InSnI3 (R-3)

The starting structure is a guess, made by putting other elements into another crystal's structure, and relaxing or resizing it with learned potentials.

Method
VASP relaxed the cell in HSE06, with PBE PAW potentials (In_d, Sn_d, I_GW), a 450 eV cutoff, Gaussian smearing of 0.02 eV, 25% exact exchange screened at 0.2 1/Å, Pulay mixing, and energies, forces and stresses corrected to twice the k-points along each axis by r2SCAN's change. A copy was also relaxed with r2SCAN (VASP) and the machine-learned potential MACE-MPA-0.

Computing times, on virtual CPUs of a shared Intel Xeon server
Method | k-points | One run
HSE06 (VASP) | 2×2×2 | 6 min on 8 CPUs
r2SCAN (VASP) | 4×4×4 | 5.1 min on 2 CPUs
SCAN (VASP) | 4×4×4 | 16 min on 2 CPUs
MACE-MPA-0 | n/a | under 1 s on 1 CPU
One run is the wall time to compute the 10-atom cell from scratch, at fixed geometry with those k-points, plus any analysis of its bands, orbitals and charges, which differs between methods. Semilocal runs correct the energies, forces and stresses of HSE06 (VASP) for a coarse k-mesh, and a single run's time leaves them out.

Spin-orbit coupling is left out of the properties listed below, though the crystal holds I. The formation energy's elemental references include the I2 molecule. The HSE06 k-mesh is coarse, which can put its gap about 0.05 eV off.

Properties
Method | Band gap (eV) | Formation energy (eV/atom) | Volume per atom (Å³) | Bulk modulus (GPa)
HSE06 | 2.40 | −0.588 | 47.32 | n/a
r2SCAN | 1.70 | −0.646 | 45.31 | n/a
MACE-MPA-0 | n/a | −0.645 | 47.78 | 10

In HSE06 the gap is indirect.

Stability
At 0 K, MACE-MPA-0 finds no imaginary vibration at the zone centre.

Structure
The crystal is trigonal (R-3). Its primitive cell in fractional coordinates:
a, b, c = 9.167, 9.167, 9.167 Å; α, β, γ = 54.37°, 54.37°, 54.37°
In 0.1492 0.1492 0.1492
In 0.8508 0.8508 0.8508
Sn 0.3318 0.3318 0.3318
Sn 0.6682 0.6682 0.6682
I 0.5366 0.9484 0.2786
I 0.4634 0.0516 0.7214
I 0.2786 0.5366 0.9484
I 0.7214 0.4634 0.0516
I 0.9484 0.2786 0.5366
I 0.0516 0.7214 0.4634